Relaxed structures: Ia-3 In2O3(110) on I-42d CuBS2(101)

1 cell of In2O3(110) on 3 of CuBS2(101), with [1-11] along [1-3-1]; the film is strained by +4.0% and +1.4% in the plane and −2.3% along its normal. The learned potential PET-MAD placed the film on the substrate, for up to three pairs of terminations. DFT then relaxed up to 6 Å on each side of the interface, with the rest of the substrate held and the rest of the film rigid, and the same atoms of each slab alone.

The interface (30 B, 30 Cu, 48 In, 72 O and 60 S atoms), relaxed in r2SCAN+rVV10:
240
Lattice="7.4615 5.1469 0 -7.4615 5.1469 0 0 0 56" pbc="T T F"
S -5.622 5.088 7.12
S -0.648 5.088 7.12
S 4.327 5.088 7.12
Cu -2.4 3.954 7.271
Cu 2.574 3.954 7.271
Cu 0.087 9.101 7.271
Cu 0.241 1.209 8.092
Cu -2.246 6.356 8.092
Cu 2.728 6.356 8.092
S -3.783 3.138 8.64
S 1.191 3.138 8.64
S -1.296 8.284 8.64
B -5.02 4.648 8.886
B -0.045 4.648 8.886
B 4.929 4.648 8.886
S -1.505 1.075 9.457
S -3.992 6.222 9.457
S 0.982 6.222 9.457
B -2.477 2.661 10.018
B 2.497 2.661 10.018
B 0.01 7.808 10.018
S -1.253 4.126 10.328
S 3.721 4.126 10.328
S 1.234 9.273 10.328
Cu -0.012 0.695 11.1
Cu -2.5 5.842 11.1
Cu 2.475 5.842 11.1
S 1.515 2.265 11.644
S -0.973 7.412 11.644
S 4.002 7.412 11.644
Cu -4.974 3.853 12.188
Cu 0 3.853 12.188
Cu 4.974 3.853 12.188
S -3.731 5.567 12.962
S 1.244 5.567 12.962
S 6.218 5.567 12.962
B -2.487 1.881 13.276
B 2.487 1.881 13.276
B 0 7.027 13.276
S -1.506 3.468 13.821
S 3.468 3.468 13.821
S 0.981 8.615 13.821
B -2.487 5.055 14.365
B 2.487 5.055 14.365
B 0 10.202 14.365
S 1.244 1.368 14.679
S -1.244 6.515 14.679
S 3.731 6.515 14.679
Cu 0 3.083 15.454
Cu -2.487 8.229 15.454
Cu 2.487 8.229 15.454
S -3.468 4.67 15.998
S 1.506 4.67 15.998
S 6.481 4.67 15.998
Cu -4.974 6.257 16.543
Cu 0 6.257 16.543
Cu 4.974 6.257 16.543
S -1.244 2.824 17.317
S 3.731 2.824 17.317
S 1.244 7.971 17.317
B -2.487 4.284 17.631
B 2.487 4.284 17.631
B 0 9.431 17.631
S 0.981 0.725 18.176
S -1.507 5.872 18.176
S 3.468 5.872 18.176
B 0 2.312 18.72
B -2.487 7.459 18.72
B 2.487 7.459 18.72
S -3.731 3.772 19.034
S 1.244 3.772 19.034
S -1.244 8.919 19.034
Cu -4.974 5.486 19.809
Cu 0 5.486 19.809
Cu 4.974 5.486 19.809
S -0.981 1.927 20.353
S -3.468 7.074 20.353
S 1.507 7.074 20.353
Cu -2.487 3.514 20.898
Cu 2.487 3.514 20.898
Cu 0 8.661 20.898
S -6.218 5.228 21.672
S -1.244 5.228 21.672
S 3.731 5.228 21.672
B 0 1.541 21.986
B -2.487 6.688 21.986
B 2.487 6.688 21.986
S -3.994 3.128 22.531
S 0.981 3.128 22.531
S -1.506 8.275 22.531
B -4.994 4.714 23.064
B 0.01 4.731 23.082
B 4.966 4.71 23.076
S -1.27 1.043 23.387
S -3.736 6.165 23.404
S 1.27 6.175 23.406
Cu 2.48 2.745 24.195
Cu -2.502 2.763 24.215
Cu -0.022 7.849 24.166
S -6.051 4.361 24.63
S -0.951 4.339 24.713
S 4.028 4.326 24.717
Cu -0.13 0.728 25.299
Cu -2.474 5.894 25.257
Cu 2.549 5.921 25.275
S 1.133 2.449 25.969
S -1.191 7.526 26.042
S -3.792 2.639 26.052
B -5.11 4.03 26.235
B 5.105 3.867 26.32
B 0.071 4.066 26.334
B 2.668 2.098 26.826
S 1.142 5.515 26.947
S 5.862 5.456 26.91
S -4.078 5.552 26.855
B 0.053 7.072 27.606
B -2.91 2.971 27.689
S 3.792 3.266 27.671
S -1.116 3.443 27.737
S 1.191 8.717 27.682
O -0.422 6.904 28.846
O -3.508 3.072 28.855
In 6.618 5.026 29.258
In -4.739 4.939 29.504
In 2.782 4.773 29.559
O 0.94 0.914 29.709
O 0.861 4.107 29.73
In -1.039 5.025 29.739
O 4.682 5.657 29.778
O -2.977 5.88 29.905
O -0.883 8.899 30.939
In -3.18 2.204 30.983
In 0.845 2.546 31.13
O 3.052 3.224 31.081
O -1.385 3.336 31.229
O -4.834 3.725 31.243
O 2.381 6.171 31.193
In 0.813 7.592 31.304
In -2.608 7.285 31.429
O -0.712 6.184 31.541
O 0.704 0.96 32.604
In 2.977 4.665 32.744
O 4.743 6.152 32.715
In 6.447 4.757 32.922
O -3.088 5.65 32.933
O 0.985 3.735 32.999
In -1.063 4.669 32.976
O 4.771 3.366 33.237
In -5.038 4.763 33.174
O 0.681 8.508 33.251
In 0.568 2.127 34.482
O 2.65 5.713 34.537
O -0.751 6.17 34.55
O -1.353 3.339 34.618
In -2.893 6.915 34.702
In 4.569 6.97 34.703
O -4.434 3.343 34.785
O 6.484 5.715 34.866
O -5.036 6.172 34.856
In 1.107 7.271 34.922
O 4.436 3.357 36.144
O 1.001 3.298 36.203
In -0.765 4.745 36.229
O 0.682 8.887 36.397
In -4.761 4.711 36.456
In 2.703 4.711 36.456
O -2.74 5.683 36.516
In 6.169 4.677 36.682
O 4.402 6.126 36.709
O 0.969 6.066 36.768
O -1.079 3.708 38.046
In -3.164 7.298 37.989
O -4.484 3.251 38.056
O -5.084 6.081 38.127
In 0.836 2.451 38.211
In 0.833 7.653 38.21
O -0.705 0.936 38.293
In -2.626 2.148 38.431
O 2.754 3.709 38.374
O -1.307 8.398 38.363
In -4.496 4.675 39.736
O -2.726 6.126 39.71
O 0.707 6.066 39.652
O 4.413 5.679 39.904
In -1.029 4.711 39.964
In 6.433 4.711 39.964
O 0.991 8.889 40.023
O 0.667 3.296 40.218
In 2.438 4.747 40.191
O -2.764 3.356 40.274
In 0.568 7.274 41.497
O -0.751 1.023 41.565
O -4.811 5.713 41.552
O -1.352 8.486 41.633
In 4.568 6.915 41.717
In -2.892 6.97 41.718
O 3.027 3.343 41.8
In 1.107 2.124 41.938
O -0.978 5.715 41.881
O 2.426 6.172 41.871
O -3.025 3.357 43.159
In 6.697 4.745 43.245
O 1.001 8.445 43.218
O 0.682 3.74 43.412
In -4.759 4.711 43.471
In 2.701 4.711 43.471
O 4.722 5.683 43.531
In -1.293 4.677 43.697
O -3.06 6.126 43.724
O 0.969 0.919 43.783
In 4.287 7.306 44.976
O 2.996 3.238 45.079
O 2.348 6.072 45.144
O -1.1 8.841 45.054
In 0.835 2.505 45.213
In 0.832 7.6 45.179
O -0.7 6.072 45.335
O -1.294 3.244 45.368
O -4.714 3.705 45.387
In -2.606 7.29 45.415
O 0.738 0.869 46.631
O 4.726 6.041 46.594
In 2.973 4.639 46.766
O -3.018 5.595 46.862
O 1.006 3.748 47.039
In -0.998 4.691 47.04
In 6.424 4.693 46.999
O 0.641 8.454 47.172
O 4.701 3.345 47.333
In -5.009 4.734 47.265
In 0.475 2.052 48.416
In 4.604 6.972 48.528
O -1.291 3.261 48.557
O 2.762 5.657 48.614
O -0.794 6.311 48.623
In -2.882 6.832 48.572
In 1.23 7.052 48.584
O -4.507 3.208 48.687
O -4.949 6.466 48.755
O 6.388 5.728 48.859

The strained slab of Ia-3 In2O3(110) alone (48 In and 72 O atoms), relaxed in r2SCAN+rVV10:
120
Lattice="7.4615 5.1469 0 -7.4615 5.1469 0 0 0 33.6" pbc="T T F"
O -3.044 3.415 6.965
O 0.955 8.604 7.04
O 0.725 4.124 7.242
O 4.737 5.463 7.242
In 6.81 4.847 7.29
In -4.735 4.726 7.384
In 2.727 4.717 7.386
O 0.981 0.991 7.466
In -1.381 4.663 7.543
O -3.041 6.064 7.502
In 4.346 7.272 8.663
O 2.984 3.212 8.831
In 0.851 2.543 8.895
O 2.435 6.122 8.908
O -1.11 8.809 8.915
In 0.844 7.612 8.976
O -1.25 3.2 9.137
O -0.688 6.088 9.1
O -4.69 3.654 9.23
In -2.628 7.247 9.2
O 0.711 0.932 10.395
In 2.994 4.665 10.539
O 4.751 6.117 10.453
In -0.995 4.704 10.744
O -3.029 5.658 10.695
O 1.023 3.746 10.778
In 6.436 4.701 10.778
In -5.023 4.75 10.979
O 0.666 8.452 11.009
O 4.674 3.346 11.052
In 0.582 2.13 12.262
O 2.664 5.717 12.318
O -0.737 6.174 12.33
O -1.339 3.343 12.399
In -2.879 6.919 12.483
In 4.583 6.973 12.483
O -4.42 3.347 12.565
O 6.497 5.719 12.647
O -5.022 6.175 12.636
In 1.121 7.274 12.703
O 4.45 3.361 13.925
O 1.015 3.302 13.984
In -0.751 4.749 14.01
In -4.747 4.715 14.237
In 2.716 4.714 14.236
O 0.696 8.89 14.178
O -2.726 5.687 14.297
In 6.183 4.681 14.463
O 0.983 6.069 14.549
O 4.415 6.129 14.49
O -4.471 3.254 15.837
O -1.065 3.712 15.826
In -3.15 7.301 15.77
O -5.07 6.085 15.907
In 0.849 2.455 15.991
In 0.847 7.657 15.99
O -0.692 0.939 16.073
O -1.293 8.401 16.143
In -2.612 2.152 16.212
O 2.768 3.713 16.155
O 0.721 6.069 17.433
In -4.482 4.678 17.516
O -2.713 6.13 17.491
In -1.015 4.714 17.745
In 6.446 4.714 17.744
O 4.427 5.683 17.685
O 1.005 8.892 17.804
O 0.681 3.3 17.998
In 2.451 4.751 17.971
O -2.751 3.36 18.055
O -0.737 1.027 19.345
O -4.798 5.717 19.333
In 0.582 7.277 19.277
O -1.339 8.49 19.414
In 4.582 6.919 19.498
In -2.879 6.973 19.498
O 3.041 3.347 19.58
In 1.121 2.127 19.718
O -0.964 5.718 19.662
O 2.44 6.175 19.651
O -3.011 3.361 20.94
In 6.711 4.749 21.025
O 1.015 8.449 20.999
O 0.696 3.743 21.193
In -4.745 4.714 21.252
In 2.715 4.715 21.252
O 4.735 5.687 21.312
In -1.279 4.681 21.478
O -3.046 6.129 21.505
O 0.983 0.922 21.564
In 4.301 7.31 22.756
O -1.086 8.845 22.834
O 3.01 3.241 22.86
O 2.362 6.075 22.925
In 0.849 2.508 22.994
In 0.845 7.604 22.96
O -1.28 3.247 23.148
O -0.686 6.076 23.116
O -4.7 3.708 23.167
In -2.592 7.294 23.196
O 0.752 0.872 24.412
O 4.74 6.044 24.374
In 2.987 4.643 24.547
O -3.004 5.599 24.643
O 1.02 3.752 24.819
In -0.984 4.694 24.821
In 6.438 4.696 24.78
In -4.995 4.738 25.046
O 0.655 8.457 24.953
O 4.715 3.349 25.113
In 0.488 2.055 26.197
O -1.277 3.264 26.337
In 4.617 6.975 26.309
O 2.775 5.66 26.394
O -0.78 6.315 26.403
In -2.868 6.835 26.353
In 1.244 7.055 26.365
O -4.493 3.211 26.468
O -4.935 6.469 26.536
O 6.402 5.731 26.64

The interface (30 B, 30 Cu, 48 In, 72 O and 60 S atoms), relaxed in r2SCAN+rVV10:
240
Lattice="7.4615 5.1469 0 -7.4615 5.1469 0 0 0 56" pbc="T T F"
S -3.763 3.147 7.079
S 1.211 3.147 7.079
S -1.276 8.294 7.079
S -1.509 1.064 7.709
S -3.996 6.211 7.709
S 0.979 6.211 7.709
B -4.706 4.503 7.896
B 0.268 4.503 7.896
B 5.242 4.503 7.896
B -2.511 2.561 8.384
B 2.464 2.561 8.384
B -0.024 7.708 8.384
S -1.321 4.152 8.727
S 3.653 4.152 8.727
S 1.166 9.299 8.727
Cu -0.063 0.728 9.454
Cu -2.55 5.875 9.454
Cu 2.424 5.875 9.454
S 1.515 2.241 10.042
S -0.972 7.388 10.042
S 4.003 7.388 10.042
Cu -4.967 3.855 10.536
Cu 0.007 3.855 10.536
Cu 4.981 3.855 10.536
S -3.734 5.572 11.349
S 1.241 5.572 11.349
S 6.215 5.572 11.349
B -2.49 1.873 11.668
B 2.484 1.873 11.668
B -0.003 7.02 11.668
S -1.506 3.468 12.204
S 3.468 3.468 12.204
S 0.981 8.615 12.204
B -2.487 5.055 12.748
B 2.487 5.055 12.748
B 0 10.202 12.748
S 1.244 1.368 13.062
S -1.244 6.515 13.062
S 3.731 6.515 13.062
Cu 0 3.083 13.837
Cu -2.487 8.229 13.837
Cu 2.487 8.229 13.837
S -3.468 4.67 14.381
S 1.506 4.67 14.381
S 6.481 4.67 14.381
Cu -4.974 6.257 14.925
Cu 0 6.257 14.925
Cu 4.974 6.257 14.925
S -1.244 2.824 15.7
S 3.731 2.824 15.7
S 1.244 7.971 15.7
B -2.487 4.284 16.014
B 2.487 4.284 16.014
B 0 9.431 16.014
S 0.981 0.725 16.558
S -1.507 5.872 16.558
S 3.468 5.872 16.558
B 0 2.312 17.103
B -2.487 7.459 17.103
B 2.487 7.459 17.103
S -3.731 3.772 17.417
S 1.244 3.772 17.417
S -1.244 8.919 17.417
Cu -4.974 5.486 18.192
Cu 0 5.486 18.192
Cu 4.974 5.486 18.192
S -0.981 1.927 18.736
S -3.468 7.074 18.736
S 1.507 7.074 18.736
Cu -2.487 3.514 19.28
Cu 2.487 3.514 19.28
Cu 0 8.661 19.28
S -6.218 5.228 20.055
S -1.244 5.228 20.055
S 3.731 5.228 20.055
B 0 1.541 20.369
B -2.487 6.688 20.369
B 2.487 6.688 20.369
S -3.994 3.128 20.913
S 0.981 3.128 20.913
S -1.506 8.275 20.913
B -4.974 4.716 21.458
B 0 4.716 21.458
B 4.974 4.716 21.458
S -1.244 1.029 21.772
S -3.731 6.176 21.772
S 1.244 6.176 21.772
Cu -2.487 2.743 22.547
Cu 2.487 2.743 22.547
Cu 0 7.89 22.547
S -0.982 4.325 23.102
S 3.988 4.331 23.087
S -5.956 4.351 23.097
Cu -0.06 0.741 23.678
Cu -2.553 5.864 23.671
Cu 2.412 5.859 23.66
S 3.672 7.599 24.317
S 1.237 2.454 24.367
S -1.27 7.588 24.359
B -4.982 3.914 24.727
B -0.016 3.912 24.746
B 4.963 3.911 24.713
S 5.893 5.511 25.315
S -3.954 5.451 25.391
S 0.984 5.453 25.351
B -2.615 1.97 25.747
B 2.478 1.957 25.761
B -0.049 7.07 25.772
S -1.337 3.396 26.112
S 3.711 3.432 26.104
S 1.196 8.56 26.09
Cu 0.202 0.209 26.63
Cu 2.332 5.017 27.103
Cu -2.653 4.986 27.299
S 3.795 6.791 27.283
S 1.651 1.75 27.434
S -0.992 6.732 27.375
Cu -2.291 8.498 27.753
Cu -0.441 2.45 27.893
Cu 2.599 8.432 27.992
O 2.158 4.993 29.193
O 5.679 4.403 29.258
O -2.204 4.874 29.373
In 0.076 5.625 29.372
In -4.15 5.871 29.397
O -5.609 4.231 29.454
In 0.036 0.372 29.64
O -1.37 1.986 29.558
In 4.167 5.977 29.643
O 1.553 1.639 30.22
O -0.028 7.184 30.775
In 2.18 3.5 30.895
O -3.395 7.179 30.867
In -1.814 3.456 31.043
O 0.186 4.405 31.131
O 3.674 7.6 31.051
In -1.784 8.511 31.169
O 3.93 4.777 31.43
In 1.69 8.47 31.384
O -0.113 9.81 31.566
O -1.465 1.99 32.698
In -0.175 6 32.658
O 1.968 2.491 32.769
O -2.098 4.796 32.757
O -5.145 4.805 32.932
In -3.63 6.336 32.892
In 3.872 6.382 32.888
O 1.697 7.093 33.041
In 0.416 0.914 33.081
O -1.693 7.53 33.075
O 3.722 4.803 34.314
In -1.479 3.415 34.399
O 0.287 4.862 34.373
In 1.988 3.45 34.626
In 1.987 8.596 34.626
O -0.032 9.568 34.567
O -3.454 2.477 34.686
O 0.255 2.095 34.938
O -3.774 7.182 34.879
In -2.007 8.63 34.852
O -1.793 4.452 36.216
O -5.199 4.91 36.226
In 3.583 6.009 36.159
O 1.663 7.226 36.297
In 0.119 0.507 36.38
In 0.122 5.709 36.38
O 2.04 4.451 36.544
O 5.441 4.909 36.533
O -1.42 7.225 36.463
In -3.34 6.012 36.601
O -0.007 2.095 37.822
O 4.021 7.181 37.88
In 2.251 8.633 37.906
In -1.743 3.45 38.134
O -3.763 7.628 38.074
In -1.743 8.597 38.133
O 0.277 9.566 38.193
In 1.724 3.413 38.361
O -3.478 4.804 38.444
O -0.047 4.864 38.388
In -0.146 0.887 39.667
O -1.465 7.137 39.735
O 1.936 7.594 39.722
O 5.395 4.821 39.803
In 3.855 6.337 39.888
In -3.607 6.392 39.887
O 1.712 1.989 40.041
O 2.313 4.817 39.97
O -1.692 2.445 40.051
In 0.393 6.037 40.108
O -3.739 4.803 41.329
In -1.479 8.562 41.414
O 0.287 10.009 41.388
In 1.987 3.449 41.641
O -0.032 4.421 41.582
In 1.988 8.597 41.641
O -3.454 7.624 41.701
In -2.007 3.483 41.867
O 3.688 7.182 41.895
O 0.255 7.241 41.953
O 5.668 4.452 43.231
O 2.263 4.91 43.242
In -3.878 6.009 43.175
O 1.663 2.079 43.312
In 0.121 0.562 43.396
In 0.119 5.654 43.395
O -1.42 2.078 43.478
O -2.021 4.909 43.548
O -5.421 4.451 43.559
In 4.122 6.012 43.616
O 0.032 7.228 44.83
In 2.264 3.486 44.896
O -3.424 7.188 44.872
In -1.762 3.437 45.134
O 3.685 7.625 45.105
In -1.731 8.583 45.099
O 0.269 4.394 45.19
In 1.714 8.546 45.34
O -0.049 9.998 45.425
O 3.99 4.809 45.488
O 1.933 2.391 46.647
In -0.129 5.983 46.682
O -1.513 1.934 46.752
O -2.067 4.824 46.78
In -3.604 6.348 46.903
O -5.194 4.857 46.969
In 3.854 6.419 46.987
O 1.725 7.087 47.047
O -1.653 7.544 46.964
In 0.357 0.863 47.214
In -1.38 3.407 48.345
O 0.273 4.815 48.397
O 3.715 4.878 48.434
In 1.976 3.466 48.494
In 1.975 8.596 48.503
O -3.486 2.857 48.634
In -2.108 8.732 48.592
O -0.027 9.35 48.627
O -3.712 7.335 48.843
O 0.285 2.158 48.918

The strained slab of Ia-3 In2O3(110) alone (48 In and 72 O atoms), relaxed in r2SCAN+rVV10:
120
Lattice="7.4615 5.1469 0 -7.4615 5.1469 0 0 0 33.6" pbc="T T F"
O 5.752 4.464 6.964
O 2.168 5.202 7.058
O 1.717 1.938 7.152
O -5.542 4.391 7.217
O -1.993 5.047 7.197
In -4.016 5.78 7.247
In 0.071 0.56 7.293
O -1.491 1.992 7.285
In 0.101 5.563 7.263
In 4.204 5.933 7.416
O -0.021 7.225 8.488
In 2.228 3.472 8.552
O -3.42 7.189 8.645
In -1.792 3.429 8.783
O 3.666 7.629 8.787
In -1.744 8.574 8.822
O 0.237 4.336 8.965
In 1.704 8.522 9.061
O 3.942 4.751 9.196
O -0.047 9.922 9.229
O 1.934 2.446 10.431
In -0.179 6.03 10.408
O -1.487 1.982 10.454
O -2.086 4.811 10.486
In -3.617 6.34 10.639
In 3.843 6.39 10.607
O -5.13 4.81 10.68
O 1.678 7.122 10.747
In 0.393 0.898 10.841
O -1.683 7.577 10.768
O 3.711 4.802 12.036
In -1.49 3.414 12.121
O 0.276 4.861 12.095
In 1.977 3.449 12.348
In 1.975 8.595 12.348
O -0.043 9.566 12.289
O -3.466 2.476 12.408
O -3.786 7.181 12.601
In -2.018 8.629 12.574
O 0.244 2.093 12.66
O -1.805 4.451 13.938
O -5.21 4.908 13.948
In 3.572 6.008 13.882
O 1.652 7.225 14.019
In 0.108 0.506 14.102
In 0.11 5.708 14.103
O -1.431 7.223 14.185
O 2.029 4.45 14.266
O 5.429 4.908 14.255
In -3.352 6.011 14.323
O -0.019 2.093 15.544
O 4.01 7.18 15.602
In 2.24 8.632 15.628
O -3.774 7.627 15.796
In -1.754 3.449 15.856
In -1.755 8.595 15.855
O 0.266 9.565 15.915
In 1.712 3.412 16.083
O -0.058 4.863 16.11
O -3.49 4.803 16.167
In -0.158 0.886 17.389
O 1.924 7.593 17.444
O 5.383 4.82 17.525
O -1.477 7.136 17.457
In 3.844 6.336 17.61
In -3.619 6.391 17.61
O 2.302 4.816 17.692
O 1.7 1.988 17.763
O -1.703 2.444 17.773
In 0.381 6.035 17.83
O -3.751 4.802 19.052
In -1.49 8.561 19.137
O 0.275 10.008 19.11
O -0.043 4.42 19.304
In 1.975 3.448 19.363
O -3.466 7.623 19.423
In 1.977 8.596 19.363
In -2.018 3.482 19.589
O 3.676 7.181 19.616
O 0.244 7.24 19.675
In -3.89 6.008 20.897
O 1.652 2.078 21.034
O 5.657 4.451 20.953
O 2.252 4.908 20.964
In 0.11 0.561 21.118
In 0.108 5.653 21.117
O -1.431 2.077 21.2
O -5.433 4.45 21.282
O -2.032 4.908 21.27
In 4.11 6.011 21.338
In 2.253 3.485 22.618
O -3.436 7.187 22.594
O 0.021 7.226 22.552
O 3.674 7.624 22.827
In -1.742 8.582 22.821
In -1.774 3.436 22.856
O 0.258 4.393 22.912
In 1.702 8.545 23.062
O -0.06 9.997 23.148
O 3.979 4.808 23.211
O 1.921 2.389 24.369
In -0.14 5.982 24.404
O -1.524 1.933 24.474
O -2.079 4.823 24.502
In -3.616 6.347 24.625
O -5.206 4.856 24.691
In 3.842 6.417 24.709
O -1.664 7.543 24.686
O 1.713 7.085 24.769
In 0.346 0.862 24.936
In -1.392 3.406 26.067
O 0.262 4.814 26.119
In 1.965 3.465 26.216
O 3.704 4.877 26.157
In 1.963 8.595 26.225
In -2.119 8.731 26.314
O -0.038 9.349 26.349
O -3.497 2.855 26.356
O 0.274 2.157 26.64
O -3.723 7.334 26.565

The interface (30 B, 30 Cu, 48 In, 72 O and 60 S atoms), relaxed in r2SCAN+rVV10:
240
Lattice="7.4615 5.1469 0 -7.4615 5.1469 0 0 0 56" pbc="T T F"
S -3.763 3.147 7.012
S 1.211 3.147 7.012
S -1.276 8.294 7.012
S -1.509 1.064 7.641
S -3.996 6.211 7.641
S 0.979 6.211 7.641
B -4.706 4.503 7.829
B 0.268 4.503 7.829
B 5.242 4.503 7.829
B -2.511 2.561 8.317
B 2.464 2.561 8.317
B -0.024 7.708 8.317
S -1.321 4.152 8.659
S 3.653 4.152 8.659
S 1.166 9.299 8.659
Cu -0.063 0.728 9.387
Cu -2.55 5.875 9.387
Cu 2.424 5.875 9.387
S 1.515 2.241 9.975
S -0.972 7.388 9.975
S 4.003 7.388 9.975
Cu -4.967 3.855 10.468
Cu 0.007 3.855 10.468
Cu 4.981 3.855 10.468
S -3.734 5.572 11.282
S 1.241 5.572 11.282
S 6.215 5.572 11.282
B -2.49 1.873 11.6
B 2.484 1.873 11.6
B -0.003 7.02 11.6
S -1.506 3.468 12.136
S 3.468 3.468 12.136
S 0.981 8.615 12.136
B -2.487 5.055 12.68
B 2.487 5.055 12.68
B 0 10.202 12.68
S 1.244 1.368 12.994
S -1.244 6.515 12.994
S 3.731 6.515 12.994
Cu 0 3.083 13.769
Cu -2.487 8.229 13.769
Cu 2.487 8.229 13.769
S -3.468 4.67 14.313
S 1.506 4.67 14.313
S 6.481 4.67 14.313
Cu -4.974 6.257 14.858
Cu 0 6.257 14.858
Cu 4.974 6.257 14.858
S -1.244 2.824 15.632
S 3.731 2.824 15.632
S 1.244 7.971 15.632
B -2.487 4.284 15.946
B 2.487 4.284 15.946
B 0 9.431 15.946
S 0.981 0.725 16.491
S -1.507 5.872 16.491
S 3.468 5.872 16.491
B 0 2.312 17.035
B -2.487 7.459 17.035
B 2.487 7.459 17.035
S -3.731 3.772 17.349
S 1.244 3.772 17.349
S -1.244 8.919 17.349
Cu -4.974 5.486 18.124
Cu 0 5.486 18.124
Cu 4.974 5.486 18.124
S -0.981 1.927 18.668
S -3.468 7.074 18.668
S 1.507 7.074 18.668
Cu -2.487 3.514 19.213
Cu 2.487 3.514 19.213
Cu 0 8.661 19.213
S -6.218 5.228 19.987
S -1.244 5.228 19.987
S 3.731 5.228 19.987
B 0 1.541 20.301
B -2.487 6.688 20.301
B 2.487 6.688 20.301
S -3.994 3.128 20.846
S 0.981 3.128 20.846
S -1.506 8.275 20.846
B -4.974 4.716 21.39
B 0 4.716 21.39
B 4.974 4.716 21.39
S -1.244 1.029 21.704
S -3.731 6.176 21.704
S 1.244 6.176 21.704
Cu -2.487 2.743 22.479
Cu 2.487 2.743 22.479
Cu 0 7.89 22.479
S -5.968 4.34 23.026
S -1.003 4.328 23.029
S 3.992 4.332 23.03
Cu -0.033 0.758 23.598
Cu -2.552 5.884 23.609
Cu 2.434 5.878 23.597
S 1.237 2.494 24.297
S -1.26 7.598 24.299
S 3.692 7.62 24.266
B 4.992 3.909 24.647
B -5.001 3.919 24.666
B -0.032 3.906 24.668
S 0.913 5.498 25.22
S 5.934 5.506 25.235
S -4.036 5.495 25.266
B -2.558 1.972 25.671
B 2.396 1.975 25.735
B -0.063 7.113 25.739
S -1.284 3.369 26.077
S 3.786 3.377 26.075
S 1.199 8.559 26.06
Cu 2.643 5.206 26.454
Cu 0.197 0.219 26.629
Cu -2.383 5.21 26.698
S 3.908 6.821 27.246
S 1.645 1.756 27.425
S -0.938 6.751 27.398
Cu -2.254 8.562 27.806
Cu -0.461 2.389 27.974
Cu 2.366 8.153 27.977
O -5.615 4.256 29.338
O 5.833 4.322 29.369
In 4.247 5.84 29.548
O -1.966 4.944 29.603
In 0.088 5.726 29.591
O 2.143 6.549 29.62
In 0.186 0.429 29.739
O -1.426 1.951 29.716
In -3.945 5.599 29.93
O 1.821 1.684 30.166
O 0.412 4.222 31.094
In 1.745 8.167 31.114
In -1.713 3.498 31.241
O 3.815 4.663 31.208
O -0.198 7.032 31.246
In -1.752 8.53 31.388
O -3.876 4.131 31.535
O -3.267 7.053 31.499
In 2.251 3.087 31.592
O 0.154 9.697 31.585
O -1.869 1.871 32.695
O 2.148 7.03 32.85
In 0.378 5.609 32.862
O 1.838 1.447 33.096
O -1.563 4.667 33.13
In -3.603 5.638 33.111
In 3.854 5.657 33.116
In -0.139 0.547 33.334
O 2.09 4.291 33.388
O 5.529 4.267 33.381
In -2.01 3.067 34.62
O 0.072 6.654 34.675
O -3.329 7.11 34.688
In 1.99 2.709 34.841
O -3.931 4.28 34.757
In 1.991 7.91 34.841
O 0.449 9.431 34.923
O -0.152 1.965 34.994
O 3.906 6.655 35.005
In -1.471 8.211 35.061
O -1.577 4.239 36.342
O 1.858 4.298 36.283
In -3.343 5.686 36.368
O 5.566 4.68 36.535
In 0.123 0.505 36.594
In 0.124 5.651 36.594
O -5.318 6.624 36.654
In 3.591 5.617 36.82
O 1.824 7.066 36.848
O -1.609 7.006 36.907
In 1.719 3.091 38.128
O -3.657 4.649 38.184
O 0.399 9.338 38.195
O -0.201 1.875 38.265
In -1.742 3.392 38.349
In -1.745 8.594 38.348
O 4.178 7.023 38.431
O 3.577 4.191 38.501
O 0.176 4.65 38.513
In 2.258 8.235 38.569
O 2.157 1.92 39.849
O -1.871 7.006 39.791
In 0.387 0.468 39.874
O 1.835 6.619 40.042
In -3.607 5.651 40.103
In 3.855 5.651 40.102
O 5.875 4.682 40.161
In -0.14 5.688 40.329
O -1.911 4.237 40.356
O -5.343 4.297 40.413
In -2.01 8.214 41.635
O 0.072 1.507 41.691
O 4.132 7.11 41.703
O 3.531 4.28 41.772
In 1.991 2.764 41.856
O 0.449 4.284 41.938
In 1.99 7.856 41.856
O -3.556 6.655 42.02
O -0.152 7.112 42.009
In -1.471 3.064 42.076
O -5.603 4.298 43.298
O 5.885 4.239 43.357
In 4.119 5.686 43.383
In 0.124 0.504 43.609
O -1.896 4.68 43.551
In 0.123 5.652 43.609
O 2.143 6.624 43.67
In -3.871 5.617 43.836
O -1.609 1.859 43.922
O 1.824 1.919 43.863
In 1.709 8.247 45.114
O 0.418 4.178 45.218
O 3.784 4.635 45.192
O -0.23 7.012 45.282
In -1.747 8.54 45.318
In -1.743 3.445 45.351
O -3.872 4.184 45.506
O -3.278 7.013 45.474
O 0.169 9.792 45.525
In 2.277 3.084 45.553
O 2.148 6.981 46.732
O -1.84 1.809 46.769
In 0.395 5.58 46.904
O 1.865 1.389 47.001
In 3.846 5.633 47.138
O -1.572 4.688 47.177
In -3.576 5.631 47.179
O 5.524 4.247 47.311
In -0.126 0.528 47.404
O 2.123 4.286 47.471
In -2.104 2.992 48.554
In 2.001 2.625 48.711
O -3.869 4.201 48.695
In 2.026 7.912 48.666
In -1.348 7.992 48.722
O 0.184 6.597 48.752
O -3.372 7.252 48.761
O 0.376 9.295 48.825
O -0.065 2.259 48.893
O 3.81 6.668 48.998
